Relaxed surfaces of Mn35O40Sb2 (P-1)

Miller indices refer to the conventional cell with roughly a = 8.9 Å, b = 8.9 Å, c = 12.1 Å, alpha = 68.6°, beta = 79.5°, gamma = 90.0°. A slab's termination, or an adsorbate's site, needn't be the most stable one. Unless it was free, the lattice is the bulk crystal's, which may come from another functional.

A (001) slab with CO added as an adsorbate (CMn35O41Sb2, net moment 15 μB), relaxed in r2SCAN+U with the first 32 atoms held:
79
Lattice="8.9337 0 0 0.1246 8.9585 0 0 0 23.1934" pbc="T T F"
Mn 2.082 0.05 5.918
O 4.476 4.566 5.95
Mn 4.474 6.692 5.94
O 2.235 6.779 5.944
Mn 6.709 0.047 6.029
O 6.602 2.243 6.021
O 2.198 2.314 5.982
Mn 8.875 2.331 6.039
Mn 4.412 2.425 6.001
Mn 2.217 4.561 6.044
Mn 6.663 4.561 5.979
Mn 8.947 6.74 6.021
O 6.72 6.824 5.969
O 8.875 0.091 6.1
O 8.885 4.517 6.076
O 4.327 0.035 6.158
O 6.308 0.025 8.124
O 2.299 0.056 8.054
O 4.346 2.055 8.13
O 2.42 4.569 8.137
O 6.549 4.567 8.069
O 8.937 6.814 8.122
O 4.435 6.968 8.084
Sb 4.293 0.014 8.211
O 8.849 2.294 8.161
Mn 2.119 2.399 8.221
Mn 0.095 0.065 8.301
Mn 6.621 2.423 8.269
Mn 8.706 4.57 8.29
Mn 6.721 6.728 8.317
Mn 2.195 6.763 8.319
Mn 4.519 4.798 8.453
O 4.378 0.187 10.158
O 8.728 0.168 10.338
Mn 8.811 2.328 10.347
O 2.148 2.471 10.348
Mn 2.085 4.595 10.32
Mn 8.873 6.806 10.346
O 6.83 6.96 10.339
Mn 6.605 0.06 10.375
O 6.539 2.183 10.35
Mn 4.344 2.327 10.354
O 8.894 4.488 10.351
O 1.982 6.654 10.351
O 4.309 4.464 10.538
Mn 4.29 8.813 12.23
Mn 8.921 0.086 12.4
Mn 2.067 2.238 12.432
Mn 8.588 4.591 12.389
Mn 2.09 6.884 12.375
Mn 6.615 6.852 12.372
Mn 6.565 2.256 12.475
O 8.774 2.362 12.525
Sb 4.394 4.642 12.489
O 2.143 0.091 12.623
O 6.254 0.085 12.555
O 4.34 2.605 12.592
O 2.378 4.63 12.57
O 6.388 4.602 12.638
O 4.374 6.65 12.604
O 8.809 6.802 12.563
O 4.363 4.64 14.535
Mn 6.477 0.092 14.644
O 8.736 0.126 14.607
Mn 8.743 2.324 14.649
O 8.743 4.585 14.589
Mn 2.017 0.084 14.708
Mn 4.284 2.23 14.735
O 6.526 2.339 14.701
O 2.045 2.416 14.673
Mn 1.97 4.616 14.661
O 2.091 6.792 14.719
O 6.575 6.841 14.744
Mn 8.793 6.872 14.667
O 4.207 0.089 14.769
Mn 6.607 4.609 14.773
Mn 4.339 6.923 14.75
C 3.883 2.209 17.027
O 3.42 1.75 17.949

A (001) slab with CO added as an adsorbate (CMn35O41Sb2, net moment 15 μB), relaxed in r2SCAN+U with the first 32 atoms held:
79
Lattice="8.9337 0 0 0.1246 8.9585 0 0 0 23.1934" pbc="T T F"
Mn 2.082 0.05 5.918
O 4.476 4.566 5.95
Mn 4.474 6.692 5.94
O 2.235 6.779 5.944
Mn 6.709 0.047 6.029
O 6.602 2.243 6.021
O 2.198 2.314 5.982
Mn 8.875 2.331 6.039
Mn 4.412 2.425 6.001
Mn 2.217 4.561 6.044
Mn 6.663 4.561 5.979
Mn 8.947 6.74 6.021
O 6.72 6.824 5.969
O 8.875 0.091 6.1
O 8.885 4.517 6.076
O 4.327 0.035 6.158
O 6.308 0.025 8.124
O 2.299 0.056 8.054
O 4.346 2.055 8.13
O 2.42 4.569 8.137
O 6.549 4.567 8.069
O 8.937 6.814 8.122
O 4.435 6.968 8.084
Sb 4.293 0.014 8.211
O 8.849 2.294 8.161
Mn 2.119 2.399 8.221
Mn 0.095 0.065 8.301
Mn 6.621 2.423 8.269
Mn 8.706 4.57 8.29
Mn 6.721 6.728 8.317
Mn 2.195 6.763 8.319
Mn 4.519 4.798 8.453
O 4.379 0.187 10.158
O 8.727 0.169 10.337
Mn 4.347 2.33 10.348
Mn 8.806 2.33 10.346
O 2.146 2.473 10.343
Mn 2.085 4.595 10.322
O 1.98 6.654 10.35
Mn 8.871 6.802 10.346
O 6.83 6.957 10.341
Mn 6.604 0.061 10.375
O 6.543 2.186 10.353
O 8.891 4.489 10.356
O 4.317 4.47 10.54
Mn 4.29 8.813 12.235
Mn 8.922 0.086 12.396
Mn 2.068 2.234 12.419
Mn 8.58 4.59 12.397
Mn 2.091 6.883 12.371
Mn 6.616 6.856 12.373
Mn 6.565 2.254 12.484
O 8.767 2.361 12.53
Sb 4.396 4.641 12.492
O 2.139 0.089 12.615
O 6.259 0.082 12.55
O 4.345 2.6 12.568
O 2.378 4.628 12.561
O 4.378 6.647 12.607
O 8.808 6.799 12.569
O 6.387 4.595 12.683
O 4.336 4.635 14.537
Mn 6.467 0.084 14.648
O 8.76 0.143 14.609
Mn 8.745 2.32 14.642
O 8.748 4.554 14.595
Mn 2.024 0.106 14.709
O 4.187 0.079 14.743
Mn 4.275 2.22 14.69
O 6.48 2.259 14.724
O 2.09 2.414 14.666
Mn 1.981 4.603 14.658
O 2.081 6.785 14.718
Mn 4.312 6.926 14.748
O 6.588 6.868 14.745
Mn 8.822 6.894 14.666
Mn 6.613 4.687 14.836
C 6.574 3.859 16.982
O 6.828 3.247 17.896

A (001) slab with CO added as an adsorbate (CMn35O41Sb2, net moment 15 μB), relaxed in r2SCAN+U with the first 32 atoms held:
79
Lattice="8.9337 0 0 0.1246 8.9585 0 0 0 23.1934" pbc="T T F"
Mn 2.082 0.05 5.918
O 4.476 4.566 5.95
Mn 4.474 6.692 5.94
O 2.235 6.779 5.944
Mn 6.709 0.047 6.029
O 6.602 2.243 6.021
O 2.198 2.314 5.982
Mn 8.875 2.331 6.039
Mn 4.412 2.425 6.001
Mn 2.217 4.561 6.044
Mn 6.663 4.561 5.979
Mn 8.947 6.74 6.021
O 6.72 6.824 5.969
O 8.875 0.091 6.1
O 8.885 4.517 6.076
O 4.327 0.035 6.158
O 6.308 0.025 8.124
O 2.299 0.056 8.054
O 4.346 2.055 8.13
O 2.42 4.569 8.137
O 6.549 4.567 8.069
O 8.937 6.814 8.122
O 4.435 6.968 8.084
Sb 4.293 0.014 8.211
O 8.849 2.294 8.161
Mn 2.119 2.399 8.221
Mn 0.095 0.065 8.301
Mn 6.621 2.423 8.269
Mn 8.706 4.57 8.29
Mn 6.721 6.728 8.317
Mn 2.195 6.763 8.319
Mn 4.519 4.798 8.453
O 4.378 0.185 10.16
O 8.726 0.166 10.338
O 6.543 2.182 10.347
Mn 4.344 2.33 10.346
Mn 8.809 2.328 10.344
O 2.145 2.473 10.342
Mn 2.085 4.597 10.319
Mn 8.871 6.805 10.347
O 6.828 6.957 10.344
Mn 6.602 0.057 10.374
O 8.894 4.489 10.352
O 1.982 6.656 10.355
O 4.309 4.475 10.538
Mn 4.291 8.809 12.241
Mn 8.919 0.084 12.399
Mn 2.066 2.233 12.419
Mn 8.59 4.589 12.389
Mn 6.615 6.849 12.379
Mn 2.086 6.881 12.381
Mn 6.567 2.253 12.469
O 8.771 2.358 12.524
Sb 4.394 4.639 12.489
O 2.139 0.087 12.621
O 6.26 0.08 12.556
O 4.342 2.595 12.555
O 2.378 4.627 12.569
O 6.389 4.602 12.641
O 4.377 6.641 12.648
O 8.807 6.798 12.568
O 4.364 4.588 14.535
Mn 6.477 0.093 14.642
O 8.742 0.151 14.609
Mn 8.741 2.325 14.648
O 8.743 4.545 14.589
Mn 2.015 0.115 14.708
Mn 4.278 2.238 14.688
O 6.489 2.332 14.705
O 2.083 2.41 14.668
Mn 1.969 4.598 14.661
O 2.064 6.785 14.715
Mn 8.804 6.876 14.672
O 4.202 0.096 14.751
Mn 6.608 4.605 14.772
O 6.625 6.841 14.762
Mn 4.294 6.925 14.803
C 4.875 6.955 17.039
O 5.379 7.394 17.95

A (001) slab with H2O added as an adsorbate (H2Mn35O41Sb2, net moment 15 μB), relaxed in r2SCAN+U with the first 32 atoms held:
80
Lattice="8.9337 0 0 0.1246 8.9585 0 0 0 23.1934" pbc="T T F"
Mn 2.082 0.05 5.918
O 4.476 4.566 5.95
Mn 4.474 6.692 5.94
O 2.235 6.779 5.944
Mn 6.709 0.047 6.029
O 6.602 2.243 6.021
O 2.198 2.314 5.982
Mn 8.875 2.331 6.039
Mn 4.412 2.425 6.001
Mn 2.217 4.561 6.044
Mn 6.663 4.561 5.979
Mn 8.947 6.74 6.021
O 6.72 6.824 5.969
O 8.875 0.091 6.1
O 8.885 4.517 6.076
O 4.327 0.035 6.158
O 6.308 0.025 8.124
O 2.299 0.056 8.054
O 4.346 2.055 8.13
O 2.42 4.569 8.137
O 6.549 4.567 8.069
O 8.937 6.814 8.122
O 4.435 6.968 8.084
Sb 4.293 0.014 8.211
O 8.849 2.294 8.161
Mn 2.119 2.399 8.221
Mn 0.095 0.065 8.301
Mn 6.621 2.423 8.269
Mn 8.706 4.57 8.29
Mn 6.721 6.728 8.317
Mn 2.195 6.763 8.319
Mn 4.519 4.798 8.453
O 4.379 0.185 10.165
O 8.722 0.163 10.332
O 6.54 2.187 10.343
Mn 4.343 2.332 10.348
Mn 8.809 2.328 10.341
O 2.146 2.473 10.344
Mn 2.087 4.595 10.321
O 1.984 6.654 10.35
Mn 8.875 6.805 10.345
O 6.83 6.955 10.338
Mn 6.597 0.058 10.37
O 8.896 4.489 10.352
O 4.303 4.485 10.548
Mn 4.305 8.806 12.278
Mn 8.9 0.078 12.397
Mn 2.066 2.21 12.411
Mn 8.598 4.588 12.393
Mn 6.623 6.84 12.361
Mn 2.09 6.88 12.372
Mn 6.566 2.265 12.454
O 8.774 2.35 12.511
O 4.333 2.6 12.549
Sb 4.389 4.648 12.502
O 2.129 0.06 12.62
O 6.292 0.079 12.55
O 6.389 4.606 12.64
O 2.371 4.658 12.587
O 8.815 6.794 12.573
O 4.372 6.649 12.685
O 4.376 4.578 14.535
Mn 6.504 0.152 14.634
O 8.736 0.182 14.606
Mn 8.76 2.319 14.64
O 8.725 4.482 14.582
Mn 2.023 0.105 14.695
O 4.211 0.093 14.703
Mn 4.269 2.24 14.685
O 6.472 2.327 14.698
O 2.094 2.397 14.653
Mn 1.951 4.58 14.67
Mn 8.749 6.886 14.697
Mn 6.615 4.541 14.775
O 6.656 6.843 14.766
O 1.888 6.766 14.86
Mn 4.565 6.915 14.874
H 2.645 6.715 16.107
O 3.479 6.615 16.757
H 3.467 7.353 17.371

A (001) slab with H2O added as an adsorbate (H2Mn35O41Sb2, net moment 15 μB), relaxed in r2SCAN+U with the first 32 atoms held:
80
Lattice="8.9337 0 0 0.1246 8.9585 0 0 0 23.1934" pbc="T T F"
Mn 2.082 0.05 5.918
O 4.476 4.566 5.95
Mn 4.474 6.692 5.94
O 2.235 6.779 5.944
Mn 6.709 0.047 6.029
O 6.602 2.243 6.021
O 2.198 2.314 5.982
Mn 8.875 2.331 6.039
Mn 4.412 2.425 6.001
Mn 2.217 4.561 6.044
Mn 6.663 4.561 5.979
Mn 8.947 6.74 6.021
O 6.72 6.824 5.969
O 8.875 0.091 6.1
O 8.885 4.517 6.076
O 4.327 0.035 6.158
O 6.308 0.025 8.124
O 2.299 0.056 8.054
O 4.346 2.055 8.13
O 2.42 4.569 8.137
O 6.549 4.567 8.069
O 8.937 6.814 8.122
O 4.435 6.968 8.084
Sb 4.293 0.014 8.211
O 8.849 2.294 8.161
Mn 2.119 2.399 8.221
Mn 0.095 0.065 8.301
Mn 6.621 2.423 8.269
Mn 8.706 4.57 8.29
Mn 6.721 6.728 8.317
Mn 2.195 6.763 8.319
Mn 4.519 4.798 8.453
O 4.38 0.188 10.161
O 8.729 0.168 10.336
O 6.541 2.189 10.342
Mn 4.347 2.332 10.346
Mn 8.808 2.33 10.344
O 2.145 2.471 10.343
Mn 2.085 4.591 10.326
O 1.983 6.649 10.349
Mn 8.876 6.801 10.346
O 6.835 6.954 10.338
Mn 6.604 0.058 10.369
O 8.898 4.488 10.358
O 4.289 4.474 10.549
Mn 4.31 8.825 12.259
Mn 8.899 0.077 12.402
Mn 2.067 2.193 12.405
Mn 8.638 4.587 12.414
Mn 6.619 6.829 12.363
Mn 2.106 6.89 12.367
O 6.296 0.084 12.533
Mn 6.57 2.275 12.453
O 8.782 2.359 12.527
Sb 4.378 4.64 12.503
O 2.139 0.067 12.622
O 4.329 2.594 12.562
O 6.382 4.601 12.628
O 2.362 4.652 12.632
O 4.362 6.649 12.629
O 8.832 6.794 12.576
O 4.365 4.604 14.536
Mn 6.48 0.085 14.632
O 8.657 0.144 14.597
Mn 8.687 2.302 14.643
O 8.769 4.553 14.598
Mn 2.035 0.148 14.73
O 4.304 0.101 14.705
Mn 4.326 2.22 14.692
O 2.098 2.29 14.676
O 6.502 2.379 14.696
O 6.587 6.802 14.74
Mn 8.792 6.892 14.663
Mn 1.996 4.395 14.769
Mn 6.615 4.607 14.769
Mn 4.378 6.934 14.766
O 2.095 7.009 14.874
H 2.147 6.238 16.081
O 2.266 5.382 16.709
H 1.546 5.37 17.347

A (001) slab with H2O added as an adsorbate (H2Mn35O41Sb2, net moment 15 μB), relaxed in r2SCAN+U with the first 32 atoms held:
80
Lattice="8.9337 0 0 0.1246 8.9585 0 0 0 23.1934" pbc="T T F"
Mn 2.082 0.05 5.918
O 4.476 4.566 5.95
Mn 4.474 6.692 5.94
O 2.235 6.779 5.944
Mn 6.709 0.047 6.029
O 6.602 2.243 6.021
O 2.198 2.314 5.982
Mn 8.875 2.331 6.039
Mn 4.412 2.425 6.001
Mn 2.217 4.561 6.044
Mn 6.663 4.561 5.979
Mn 8.947 6.74 6.021
O 6.72 6.824 5.969
O 8.875 0.091 6.1
O 8.885 4.517 6.076
O 4.327 0.035 6.158
O 6.308 0.025 8.124
O 2.299 0.056 8.054
O 4.346 2.055 8.13
O 2.42 4.569 8.137
O 6.549 4.567 8.069
O 8.937 6.814 8.122
O 4.435 6.968 8.084
Sb 4.293 0.014 8.211
O 8.849 2.294 8.161
Mn 2.119 2.399 8.221
Mn 0.095 0.065 8.301
Mn 6.621 2.423 8.269
Mn 8.706 4.57 8.29
Mn 6.721 6.728 8.317
Mn 2.195 6.763 8.319
Mn 4.519 4.798 8.453
O 4.381 0.189 10.162
O 8.719 0.172 10.333
O 6.541 2.188 10.344
Mn 4.347 2.329 10.347
Mn 8.806 2.333 10.344
O 2.145 2.471 10.338
Mn 2.086 4.594 10.326
O 1.978 6.652 10.339
Mn 8.869 6.797 10.346
O 6.826 6.953 10.342
Mn 6.599 0.056 10.375
O 8.889 4.487 10.366
O 4.333 4.459 10.551
Mn 2.099 6.893 12.345
Mn 4.301 8.831 12.264
Mn 8.9 0.087 12.398
Mn 2.066 2.225 12.396
Mn 8.564 4.592 12.419
Mn 6.61 6.848 12.365
Mn 6.563 2.273 12.451
O 8.734 2.349 12.538
O 2.378 4.623 12.539
Sb 4.401 4.636 12.507
O 2.131 0.093 12.593
O 6.281 0.105 12.561
O 4.36 2.588 12.589
O 4.389 6.65 12.602
O 8.804 6.81 12.562
O 6.385 4.571 12.752
O 4.275 4.659 14.53
O 8.792 0.161 14.612
Mn 8.848 2.335 14.641
O 2.084 2.408 14.649
O 8.788 4.539 14.57
Mn 1.992 4.619 14.643
O 4.144 0.048 14.712
Mn 2.008 0.077 14.695
Mn 4.182 2.203 14.713
O 2.068 6.794 14.699
Mn 4.255 6.912 14.746
O 6.623 6.908 14.735
Mn 8.858 6.891 14.655
Mn 6.601 8.95 14.665
O 6.406 2.067 14.824
Mn 6.611 4.856 14.987
H 6.455 2.599 15.71
O 6.331 3.751 16.65
H 6.896 3.802 17.421

A (001) slab with H2O added as an adsorbate (H2Mn35O41Sb2, net moment 15 μB), relaxed in r2SCAN+U with the first 32 atoms held:
80
Lattice="8.9337 0 0 0.1246 8.9585 0 0 0 23.1934" pbc="T T F"
Mn 2.082 0.05 5.918
O 4.476 4.566 5.95
Mn 4.474 6.692 5.94
O 2.235 6.779 5.944
Mn 6.709 0.047 6.029
O 6.602 2.243 6.021
O 2.198 2.314 5.982
Mn 8.875 2.331 6.039
Mn 4.412 2.425 6.001
Mn 2.217 4.561 6.044
Mn 6.663 4.561 5.979
Mn 8.947 6.74 6.021
O 6.72 6.824 5.969
O 8.875 0.091 6.1
O 8.885 4.517 6.076
O 4.327 0.035 6.158
O 6.308 0.025 8.124
O 2.299 0.056 8.054
O 4.346 2.055 8.13
O 2.42 4.569 8.137
O 6.549 4.567 8.069
O 8.937 6.814 8.122
O 4.435 6.968 8.084
Sb 4.293 0.014 8.211
O 8.849 2.294 8.161
Mn 2.119 2.399 8.221
Mn 0.095 0.065 8.301
Mn 6.621 2.423 8.269
Mn 8.706 4.57 8.29
Mn 6.721 6.728 8.317
Mn 2.195 6.763 8.319
Mn 4.519 4.798 8.453
O 4.379 0.189 10.157
O 8.724 0.169 10.335
Mn 4.353 2.332 10.349
Mn 8.798 2.333 10.346
O 2.147 2.471 10.342
Mn 2.087 4.591 10.324
O 1.98 6.652 10.346
Mn 8.87 6.796 10.344
O 6.829 6.957 10.337
Mn 6.603 0.062 10.375
O 6.542 2.186 10.356
O 8.891 4.489 10.362
O 4.324 4.466 10.547
Mn 4.285 8.806 12.229
Mn 8.92 0.082 12.391
Mn 2.069 2.228 12.407
Mn 8.564 4.585 12.409
Mn 2.088 6.877 12.362
Mn 6.611 6.856 12.361
Mn 6.559 2.244 12.498
O 8.749 2.349 12.53
Sb 4.401 4.638 12.501
O 2.136 0.085 12.602
O 6.25 0.076 12.55
O 4.354 2.596 12.58
O 2.382 4.623 12.556
O 4.381 6.647 12.607
O 8.801 6.8 12.567
O 6.389 4.591 12.71
O 4.329 4.658 14.537
O 8.798 0.151 14.606
Mn 8.775 2.317 14.63
O 8.746 4.531 14.591
Mn 6.456 0.039 14.661
Mn 2.013 0.101 14.703
Mn 4.237 2.193 14.696
O 2.09 2.418 14.653
Mn 1.975 4.597 14.652
O 2.062 6.766 14.711
Mn 4.258 6.919 14.749
Mn 8.847 6.906 14.662
O 4.138 0.05 14.751
O 6.444 2.125 14.781
O 6.615 6.913 14.763
Mn 6.604 4.834 14.887
H 6.452 2.858 16.059
O 6.375 3.669 16.724
H 7.098 3.62 17.354

A (001) slab (Mn35O40Sb2, net moment 15 μB), relaxed in r2SCAN+U with the first 32 atoms held:
77
Lattice="8.9337 0 0 0.1246 8.9585 0 0 0 23.1934" pbc="T T F"
Mn 2.082 0.05 5.918
O 4.476 4.566 5.95
Mn 4.474 6.692 5.94
O 2.235 6.779 5.944
Mn 6.709 0.047 6.029
O 6.602 2.243 6.021
O 2.198 2.314 5.982
Mn 8.875 2.331 6.039
Mn 4.412 2.425 6.001
Mn 2.217 4.561 6.044
Mn 6.663 4.561 5.979
Mn 8.947 6.74 6.021
O 6.72 6.824 5.969
O 8.875 0.091 6.1
O 8.885 4.517 6.076
O 4.327 0.035 6.158
O 6.308 0.025 8.124
O 2.299 0.056 8.054
O 4.346 2.055 8.13
O 2.42 4.569 8.137
O 6.549 4.567 8.069
O 8.937 6.814 8.122
O 4.435 6.968 8.084
Sb 4.293 0.014 8.211
O 8.849 2.294 8.161
Mn 2.119 2.399 8.221
Mn 0.095 0.065 8.301
Mn 6.621 2.423 8.269
Mn 8.706 4.57 8.29
Mn 6.721 6.728 8.317
Mn 2.195 6.763 8.319
Mn 4.519 4.798 8.453
O 4.378 0.186 10.159
O 8.728 0.168 10.34
O 6.542 2.183 10.349
Mn 4.343 2.328 10.347
Mn 8.81 2.328 10.347
O 2.144 2.472 10.345
Mn 2.083 4.595 10.32
Mn 8.872 6.807 10.347
O 6.831 6.959 10.341
Mn 6.604 0.06 10.375
O 8.893 4.488 10.354
O 1.98 6.655 10.353
O 4.308 4.469 10.534
Mn 4.292 8.814 12.239
Mn 8.916 0.085 12.404
Mn 2.066 2.232 12.425
Mn 8.591 4.59 12.393
Mn 2.09 6.884 12.377
Mn 6.616 6.851 12.374
Mn 6.567 2.255 12.473
O 8.772 2.36 12.532
Sb 4.394 4.641 12.483
O 2.138 0.088 12.624
O 6.265 0.085 12.556
O 4.341 2.6 12.563
O 2.379 4.63 12.569
O 6.388 4.6 12.639
O 4.377 6.646 12.609
O 8.808 6.8 12.572
O 4.36 4.621 14.535
O 8.736 0.139 14.617
O 8.745 4.564 14.593
Mn 2.024 0.093 14.715
O 4.211 0.088 14.746
Mn 6.47 0.094 14.65
Mn 4.274 2.229 14.693
O 6.489 2.34 14.711
Mn 8.746 2.324 14.654
O 2.085 2.413 14.672
Mn 1.978 4.608 14.665
O 2.09 6.789 14.724
O 6.578 6.835 14.749
Mn 8.798 6.874 14.673
Mn 6.606 4.605 14.776
Mn 4.338 6.922 14.754
